Relaxed surfaces of Dy2Hg3 (P21/m)

Miller indices refer to the conventional cell with roughly a = 6.6 Å, b = 4.9 Å, c = 8.2 Å, beta = 111.8°. A slab's termination, or an adsorbate's site, needn't be the most stable one. Unless it was free, the lattice is the bulk crystal's, which may come from another functional.

A (21-1) slab (16 Dy and 24 Hg atoms), relaxed in r2SCAN:
40
Lattice="9.4789 0 0 -2.3171 9.3748 0 0 0 24.7066" pbc="T T F"
Hg 4.497 2.275 7.697
Hg 6.915 7.858 7.897
Dy 5.314 5.37 8.037
Dy 0.472 9.06 8.153
Dy 6.696 0.118 8.398
Dy 1.936 3.801 8.393
Hg -0.353 5.946 8.384
Hg 7.511 3.215 8.474
Hg 0.146 1.307 8.559
Hg 2.575 6.804 8.574
Dy 5.235 2.898 10.627
Hg 6.963 5.512 10.595
Hg 2.142 9.204 10.708
Hg 2.14 1.629 10.815
Dy -1.824 8.487 10.847
Dy 4.344 7.053 11.108
Dy -0.347 3.342 11.157
Hg 2.762 4.537 11.189
Hg 7.374 0.683 11.398
Hg 0.562 6.426 11.375
Hg 6.903 2.967 13.332
Hg 0.091 8.71 13.309
Hg 4.703 4.856 13.518
Dy 7.812 6.05 13.549
Dy 3.121 2.34 13.599
Dy -0.19 0.905 13.86
Hg 5.325 7.764 13.892
Hg 5.323 0.189 13.998
Hg 0.502 3.881 14.111
Dy 2.23 6.495 14.08
Hg 4.89 2.589 16.133
Hg 7.319 8.086 16.148
Hg -0.046 6.178 16.233
Hg 7.818 3.446 16.323
Dy 5.529 5.592 16.314
Dy 0.769 9.275 16.309
Dy 6.993 0.332 16.553
Dy 2.151 4.023 16.67
Hg 0.55 1.535 16.809
Hg 2.968 7.117 17.009

A (10-1) slab (12 Dy and 18 Hg atoms), relaxed in r2SCAN with the first 15 atoms held:
30
Lattice="4.8566 0 0 0 8.3469 0 0 0 32.7999" pbc="T T F"
Dy 1.214 3.766 12.036
Dy 3.642 7.204 12.231
Hg 3.642 1.973 13.05
Hg 1.214 6.286 13.71
Hg 3.642 4.628 14.254
Hg 1.214 0.594 14.914
Dy 1.214 3.71 15.733
Dy 3.642 7.148 15.928
Hg 3.642 1.912 16.267
Hg 1.214 6.113 17.738
Dy 1.214 0.877 18.076
Dy 3.642 4.314 18.271
Hg 3.642 7.43 19.09
Hg 1.214 3.397 19.75
Hg 3.642 1.738 20.294
Hg 1.214 0.761 7.989
Hg 3.642 7.4 8.128
Hg 1.214 3.476 8.998
Dy 1.214 6.525 9.66
Dy 3.642 1.689 9.771
Hg 3.642 4.81 10.163
Hg 1.214 0.663 11.58
Hg 1.214 6.052 21.011
Dy 1.214 0.835 21.777
Dy 3.642 4.213 21.977
Hg 3.642 7.359 22.445
Hg 1.214 3.21 23.783
Dy 1.214 6.389 24.111
Dy 3.642 1.446 24.274
Hg 3.642 4.736 24.942

A (20-1) slab (16 Dy and 24 Hg atoms), relaxed in r2SCAN with the first 16 atoms held:
40
Lattice="4.8566 0 0 0 15.0676 0 0 0 27.5886" pbc="T T F"
Hg 1.214 0.65 11.54
Hg 1.214 3.566 11.579
Hg 1.214 9.753 11.953
Hg 3.642 5.315 12.29
Hg 3.642 11.502 12.664
Hg 3.642 14.417 12.703
Dy 3.642 2.329 13.227
Dy 3.642 8.319 13.163
Dy 1.214 5.092 14.362
Dy 1.214 14.169 14.426
Hg 1.214 8.071 14.886
Hg 1.214 10.986 14.925
Hg 1.214 2.106 15.299
Hg 3.642 12.735 15.635
Hg 3.642 3.855 16.01
Hg 3.642 6.77 16.049
Dy 1.214 14.182 7.754
Dy 1.214 5.128 8.143
Hg 1.214 11.185 8.389
Hg 1.214 8.337 8.467
Hg 1.214 2.101 8.562
Hg 3.642 12.89 8.775
Hg 3.642 6.796 9.112
Hg 3.642 3.844 9.439
Dy 3.642 0.752 9.795
Dy 3.642 9.869 9.783
Dy 1.214 6.759 11.121
Dy 1.214 12.755 11.051
Dy 3.642 0.662 16.468
Dy 3.642 9.733 16.538
Dy 1.214 6.669 17.793
Dy 1.214 12.62 17.806
Hg 1.214 3.576 18.149
Hg 1.214 0.625 18.477
Hg 1.214 9.599 18.813
Hg 3.642 5.319 19.026
Hg 3.642 14.151 19.121
Hg 3.642 11.303 19.2
Dy 3.642 2.293 19.445
Dy 3.642 8.307 19.834

A (10-2) slab (12 Dy and 18 Hg atoms), relaxed in r2SCAN with the first 10 atoms held:
30
Lattice="4.8566 0 0 0 12.7571 0 0 0 26.2062" pbc="T T F"
Hg 1.214 9.98 11.622
Dy 3.642 7.92 11.666
Dy 3.642 4.315 12.388
Hg 1.214 6.151 12.769
Hg 3.642 1.088 12.95
Hg 1.214 2.806 13.256
Hg 3.642 10.5 13.437
Dy 1.214 12.337 13.818
Dy 1.214 8.731 14.54
Hg 3.642 6.672 14.584
Hg 1.214 2.442 7.794
Dy 3.642 0.619 7.86
Dy 3.642 9.714 8.599
Hg 1.214 11.58 8.583
Hg 3.642 6.501 8.914
Hg 3.642 3.315 9.369
Hg 1.214 8.116 9.357
Dy 1.214 5.041 9.841
Dy 1.214 1.38 10.582
Hg 3.642 12.032 10.638
Dy 3.642 2.514 15.624
Hg 1.214 4.619 15.568
Dy 3.642 11.61 16.365
Hg 1.214 0.579 16.838
Hg 3.642 8.535 16.849
Hg 1.214 10.15 17.292
Hg 3.642 5.071 17.624
Dy 1.214 6.937 17.607
Dy 1.214 3.275 18.347
Hg 3.642 1.452 18.412

A (10-3) slab (16 Dy and 24 Hg atoms), relaxed in r2SCAN with the first 20 atoms held:
40
Lattice="4.8566 0 0 0 18.5871 0 0 0 24.6129" pbc="T T F"
Hg 3.642 14.63 10.382
Hg 3.642 18.002 10.618
Hg 3.642 10.645 10.69
Dy 3.642 2.687 10.755
Dy 3.642 6.364 10.816
Dy 1.214 12.667 11.085
Dy 1.214 16.344 11.146
Hg 1.214 8.386 11.211
Hg 1.214 1.029 11.282
Hg 1.214 4.401 11.518
Hg 3.642 8.508 13.095
Hg 3.642 11.88 13.331
Hg 3.642 4.524 13.402
Dy 3.642 0.242 13.528
Dy 3.642 15.153 13.467
Dy 1.214 6.546 13.797
Hg 1.214 2.264 13.923
Dy 1.214 10.222 13.858
Hg 1.214 13.494 13.995
Hg 1.214 16.867 14.23
Hg 3.642 1.765 7.815
Hg 3.642 16.528 7.775
Hg 3.642 5.4 7.951
Dy 3.642 12.631 8.175
Dy 1.214 3.7 8.317
Dy 3.642 8.788 8.313
Hg 1.214 14.611 8.429
Dy 1.214 18.442 8.356
Hg 1.214 10.699 8.471
Hg 1.214 6.88 8.682
Hg 3.642 6.03 15.931
Hg 3.642 2.211 16.142
Hg 3.642 16.885 16.184
Dy 1.214 4.121 16.3
Dy 3.642 9.209 16.296
Dy 3.642 13.054 16.257
Dy 1.214 0.278 16.438
Hg 1.214 7.51 16.662
Hg 1.214 11.145 16.798
Hg 1.214 14.968 16.838
